Relaxed crystal structures

ReCN (P-6m2), relaxed in r2SCAN:
{"group": "P-6m2", "cell": {"a": 2.881, "c": 7.855}, "sites": [["Re", "2g", 0, 0, 0.2443], ["N", "2h", "1/3", "2/3", 0.0892], ["C", "2h", "1/3", "2/3", 0.4078]]}

BCN (P-3m1), relaxed in r2SCAN:
{"group": "P-3m1", "cell": {"a": 2.553, "c": 12.537}, "sites": [["N", "2c", 0, 0, 0.0603], ["B", "2d", "1/3", "2/3", 0.1047], ["N", "2d", "1/3", "2/3", 0.2236], ["B", "2d", "2/3", "1/3", 0.2704], ["C", "2d", "2/3", "1/3", 0.3976], ["C", "2c", 0, 0, 0.4385]]}

ReCN (P-3m1), relaxed in r2SCAN:
{"group": "P-3m1", "cell": {"a": 2.886, "c": 7.819}, "sites": [["Re", "2d", "1/3", "2/3", 0.2447], ["N", "2c", 0, 0, 0.0887], ["C", "2c", 0, 0, 0.4081]]}

BCN (P2/m), relaxed in r2SCAN:
{"group": "P2/m", "cell": {"a": 3.604, "b": 2.542, "c": 22.975, "beta": 90.11}, "sites": [["N", "2m", 0.1004, 0, 0.0291], ["B", "2n", 0.3586, 0.5, 0.0292], ["N", "2n", 0.5922, 0.5, 0.086], ["B", "2m", 0.8389, 0, 0.0846], ["N", "2m", 0.0931, 0, 0.1401], ["B", "2n", 0.3428, 0.5, 0.1408], ["N", "2n", 0.5931, 0.5, 0.1965], ["B", "2m", 0.8429, 0, 0.196], ["N", "2m", 0.0933, 0, 0.2512], ["B", "2n", 0.3426, 0.5, 0.252], ["N", "2n", 0.5959, 0.5, 0.3079], ["B", "2m", 0.853, 0, 0.3076], ["C", "2m", 0.1208, 0, 0.3636], ["C", "2n", 0.3665, 0.5, 0.3636], ["C", "2n", 0.625, 0.5, 0.4177], ["C", "2m", 0.8741, 0, 0.4181], ["C", "2m", 0.1239, 0, 0.4727], ["C", "2n", 0.3739, 0.5, 0.4726]]}

BN (F-43m), relaxed in r2SCAN:
{"group": "F-43m", "cell": {"a": 3.613}, "sites": [["B", "4a", 0, 0, 0], ["N", "4c", 0.25, 0.25, 0.25]]}

BCN (P2/m), relaxed in r2SCAN:
{"group": "P2/m", "cell": {"a": 3.598, "b": 2.542, "c": 45.863, "beta": 90.06}, "sites": [["N", "2m", 0.1005, 0, 0.0146], ["B", "2n", 0.3585, 0.5, 0.0146], ["N", "2n", 0.5919, 0.5, 0.0431], ["B", "2m", 0.8386, 0, 0.0424], ["N", "2m", 0.0928, 0, 0.0702], ["B", "2n", 0.3425, 0.5, 0.0705], ["N", "2n", 0.5921, 0.5, 0.0984], ["B", "2m", 0.8419, 0, 0.0982], ["N", "2m", 0.0925, 0, 0.1261], ["B", "2n", 0.3426, 0.5, 0.1262], ["N", "2n", 0.5926, 0.5, 0.1541], ["B", "2m", 0.8426, 0, 0.154], ["N", "2m", 0.0927, 0, 0.1819], ["B", "2n", 0.3428, 0.5, 0.1819], ["N", "2n", 0.5929, 0.5, 0.2098], ["B", "2m", 0.843, 0, 0.2098], ["N", "2m", 0.0929, 0, 0.2376], ["B", "2n", 0.3429, 0.5, 0.2377], ["N", "2n", 0.5934, 0.5, 0.2656], ["B", "2m", 0.8434, 0, 0.2655], ["N", "2m", 0.0929, 0, 0.2932], ["B", "2n", 0.3422, 0.5, 0.2935], ["N", "2n", 0.5952, 0.5, 0.3215], ["B", "2m", 0.8521, 0, 0.3214], ["C", "2m", 0.1192, 0, 0.3494], ["C", "2n", 0.3649, 0.5, 0.3494], ["C", "2n", 0.6228, 0.5, 0.3765], ["C", "2m", 0.8719, 0, 0.3768], ["C", "2m", 0.1214, 0, 0.4041], ["C", "2n", 0.3712, 0.5, 0.404], ["C", "2n", 0.6227, 0.5, 0.4314], ["C", "2m", 0.8726, 0, 0.4315], ["C", "2m", 0.1234, 0, 0.4589], ["C", "2n", 0.3734, 0.5, 0.4589], ["C", "2n", 0.6246, 0.5, 0.4863], ["C", "2m", 0.8745, 0, 0.4863]]}

BCN (R-3m), relaxed in r2SCAN:
{"group": "R-3m", "cell": {"a": 2.485, "c": 32.39}, "sites": [["N", "6c", 0, 0, 0.1115], ["B", "6c", 0, 0, 0.2218], ["C", "6c", 0, 0, 0.3333]]}

BCN (Imm2), relaxed in r2SCAN:
{"group": "Imm2", "cell": {"a": 38.195, "b": 2.541, "c": 3.598}, "sites": [["C", "2a", 0, 0, 0], ["C", "2b", 0, 0.5, 0.2499], ["C", "4c", 0.467, 0, 0.0026], ["C", "4c", 0.0328, 0, 0.7517], ["C", "4c", 0.0656, 0, 0.9992], ["C", "4c", 0.4344, 0, 0.7449], ["N", "4c", 0.4009, 0, 0.9755], ["B", "4c", 0.0993, 0, 0.7324], ["N", "4c", 0.1332, 0, 0.9732], ["B", "4c", 0.3672, 0, 0.7226], ["N", "4c", 0.3338, 0, 0.9738], ["B", "4c", 0.1664, 0, 0.7239], ["N", "4c", 0.1999, 0, 0.9736], ["B", "4c", 0.3002, 0, 0.7236], ["N", "4c", 0.2668, 0, 0.9739], ["B", "4c", 0.2333, 0, 0.7239]]}
